Relaxed structures from a DFT study of the aqueous cleavage of the Si-H bond of SiH(GeH3)F-H (a cluster model of SiGe) by F⁻; 3 further explicit waters

They can include metastable forms and fragments. Learned potentials proposed many of the starting structures.

The reactants' complex (2 F, 1 Ge, 11 H, 3 O and 1 Si atoms, charge -1, singlet), relaxed in B3LYP-D4 in a continuum of water:
18
pbc="F F F"
F -0.305 1.222 1.272
Si 0.981 0.308 1.753
Ge 2.561 0.206 -0.035
H 0.421 -1.008 2.134
F -2.177 -0.591 -1.544
O -0.48 -2.422 -0.845
O -0.678 1.531 -1.743
O -3.075 0.101 0.801
H 1.525 0.995 2.948
H 2.027 -0.63 -1.211
H 3.854 -0.444 0.497
H 2.878 1.629 -0.53
H 0.393 -2.019 -0.951
H -1.123 -1.711 -1.127
H -0.486 1.741 -0.817
H -1.251 0.716 -1.689
H -2.309 0.552 1.187
H -2.756 -0.176 -0.102

The products' complex (2 F, 1 Ge, 11 H, 3 O and 1 Si atoms, charge -1, singlet), relaxed in B3LYP-D4 in a continuum of water:
18
pbc="F F F"
F 1.925 0.109 -0.633
Si 0.458 0.846 -1.296
Ge -0.12 1.786 0.839
H -2.967 -0.403 -0.357
F -0.987 1.574 -1.976
O 2.045 -1.322 1.662
O -0.278 -2.486 0.502
O -0.102 -0.71 -1.671
H 1.297 1.558 -2.295
H 0.865 1.49 1.999
H -0.249 3.331 0.776
H -1.508 1.284 1.318
H -3.491 -0.806 -0.733
H 2.064 -0.764 0.853
H 0.495 -2.182 1.023
H 1.786 -0.707 2.366
H -0.256 -1.901 -0.286
H -0.976 -0.696 -2.09

An intermediate (2 F, 1 Ge, 11 H, 3 O and 1 Si atoms, charge -1, singlet), relaxed in B3LYP-D4 in a continuum of water:
18
pbc="F F F"
F -2.615 -0.087 2.817
Si -1.977 -0.254 1.197
Ge 0.142 0.712 1.788
H -2.156 -1.729 1.215
F -1.335 -0.446 -0.546
O 2.434 -0.305 -1.881
O 0.588 -2.333 -1.144
O 0.206 1.324 -1.878
H -3.046 0.607 0.628
H 1.345 -0.118 1.276
H 0.319 2.123 1.171
H 0.342 0.886 3.315
H 1.696 0.352 -1.872
H 2.974 -0.081 -1.108
H -0.143 -1.729 -0.902
H 1.31 -1.719 -1.401
H 0.326 2.074 -1.275
H -0.41 0.723 -1.401
